Relaxed structures from a DFT study of an O vacancy holding one H in amorphous In-Ga-Zn oxide (In:Ga:Zn = 2:3:1)

They can include metastable forms and reference structures, such as a clean host or a free molecule. Learned potentials proposed many of the starting structures, and made any amorphous part.

A periodic cell (Ga36HIn24O101Zn12, charge +1), relaxed in HSE06:
174
Lattice="13.0351 0 0 0 13.0351 0 0 0 13.0351" pbc="T T T"
Ga 1.765 1.191 0.007
O 2.464 10.037 0.018
O 4.29 7.298 0.079
O 0.437 8.013 0.123
Ga 5.588 3.268 0.289
O 11.216 6.891 0.258
O 3.577 0.946 0.36
O 6.862 4.562 0.471
Ga 3.602 5.611 0.525
Ga 0.03 6.186 0.539
O 5.175 10.002 0.462
O 8.397 10.163 0.922
In 6.705 11.481 0.936
O 8.196 12.971 0.868
O 12.515 4.334 0.97
In 0.781 11.121 1.105
O 7.965 7.417 1.188
H 10.191 1.016 1.277
O 1.931 5.601 1.327
Ga 12.002 1.176 1.379
Zn 9.707 6.59 1.419
In 10.049 11.619 1.431
O 0.769 1.698 1.466
O 9.616 4.686 1.501
Ga 4.457 8.62 1.465
O 12.045 12.348 1.464
O 11.165 9.657 1.558
Ga 4.333 1.068 2.041
O 5.512 2.526 1.985
In 1.214 3.643 2.037
In 6.519 6.073 1.971
Zn 7.242 1.197 2.106
O 4.567 5.43 2.078
O 5.749 12.876 2.111
O 12.933 6.841 2.548
O 2.979 8.581 2.537
O 5.851 8.105 2.604
O 11.291 2.136 2.827
In 11.198 4.206 2.787
In 7.937 8.915 2.758
O 2.917 2.763 2.871
In 11.621 8.301 3.015
In 1.899 6.94 3.096
O 7.265 10.83 3.134
O 1.154 11.11 3.141
Zn 4.453 3.922 3.228
O 9.677 7.571 3.247
O 9.609 12.656 3.346
O 8.219 2.214 3.36
O 3.71 0.254 3.57
Ga 9.844 1.441 3.736
O 0.086 4.16 3.675
O 7.322 5.388 3.694
Zn 5.318 12.045 3.916
In 2.617 9.992 4.156
Ga 2.658 1.537 4.273
Ga 8.24 11.888 4.268
Zn 7.213 3.52 4.415
O 4.583 10.341 4.412
Zn 5.586 8.715 4.532
O 0.951 0.955 4.553
O 10.228 4.803 4.621
O 2.451 5.608 4.591
Ga 0.619 12.209 4.606
In 8.76 6.333 4.739
O 12.04 9.258 4.719
O 5.298 3.601 4.871
O 7.583 8.538 4.883
O 6.847 12.836 4.98
Ga 0.794 4.947 5.123
O 1.932 8.245 5.139
O 11.911 12.21 5.173
O 9.296 10.736 5.361
O 10.27 1.888 5.492
Ga 11.153 10.628 5.564
O 1.876 11.302 5.716
O 5.168 7.311 5.805
O 2.821 2.321 5.911
O 12.963 6.375 5.898
Ga 9.875 3.604 6.048
Zn 0.748 1.997 6.222
O 8.047 3.786 6.197
In 3.195 6.898 6.243
Ga 4.199 3.493 6.282
In 0.063 8.428 6.318
Ga 8.031 9.689 6.268
Zn 11.099 0.465 6.548
O 0.484 3.9 6.585
O 8.265 6.76 6.721
O 6.576 10.738 6.708
Ga 6.294 12.63 6.744
O 4.456 12.793 6.867
Ga 6.404 6.992 7.121
Ga 3.054 11.56 7.099
O 3.387 4.946 7.162
O 11.808 10.077 7.216
O 12.673 1.028 7.41
Ga 12.118 5.696 7.406
O 10.771 4.437 7.476
O 11.264 7.334 7.596
O 7.082 0.903 7.739
O 5.003 2.741 7.749
O 9.793 12.59 7.716
O 8.992 9.319 7.831
In 7.057 3.164 7.891
Ga 9.514 7.486 7.881
O 3.672 9.987 7.896
O 1.062 8.617 8.096
O 6.049 5.564 8.198
Ga 5.493 10.111 8.157
Zn 10.269 10.847 8.237
In 1.705 4.159 8.27
O 3.482 7.251 8.331
O 6.353 8.484 8.269
In 3.777 1.194 8.409
O 9.164 2.382 8.527
O 2.476 12.545 8.533
Ga 8.667 0.632 8.617
O 1.908 2.167 8.654
O 0.3 5.574 8.831
Ga 4.289 5.668 8.954
Ga 0.312 1.313 9.054
O 5.956 11.571 9.131
Ga 2.677 8.754 9.168
In 10.616 3.482 9.343
In 12.629 9.447 9.265
O 8.874 7.077 9.56
Zn 7.707 8.821 9.603
O 3.032 4.545 9.839
O 12.389 2.627 9.896
O 7.159 3.776 9.866
O 11.29 10.852 9.883
O 1.499 10.169 10.201
Ga 1.993 11.957 10.203
O 0.408 12.909 10.171
In 7.176 5.797 10.33
O 8.119 0.354 10.417
Ga 0.55 6.532 10.405
O 4.026 1.688 10.496
O 12.152 7.734 10.451
O 5.082 6.084 10.612
Ga 6.989 11.867 10.566
O 1.944 7.725 10.69
O 4.172 9.248 10.719
O 8.028 10.338 10.807
Zn 7.333 2.236 10.947
O 10.986 4.678 10.925
Ga 3.176 3.244 11.11
Zn 9.914 10.564 11.142
In 10.43 6.668 11.155
O 6.772 7.92 11.245
O 3.488 12.114 11.257
Ga 4.919 7.718 11.377
In 12.282 12.398 11.777
Ga 4.657 0.54 11.853
O 1.613 2.649 11.926
In 12.593 3.502 11.864
O 0.505 5.433 11.857
O 8.624 5.846 11.904
O 10.087 8.757 11.915
Ga 1.363 9.077 11.919
O 5.892 12.104 12.038
O 8.86 2.793 12.079
Ga 4.016 10.553 12.088
O 6.017 1.829 12.295
O 10.304 12.07 12.295
O 12.761 10.289 12.377
O 11.783 1.527 12.505
In 9.534 0.978 12.611
O 4.021 4.054 12.632
In 8.104 8.669 12.556
O 1.135 12.578 12.697
Ga 8.663 4.357 12.997
Ga 11.703 8.786 12.988
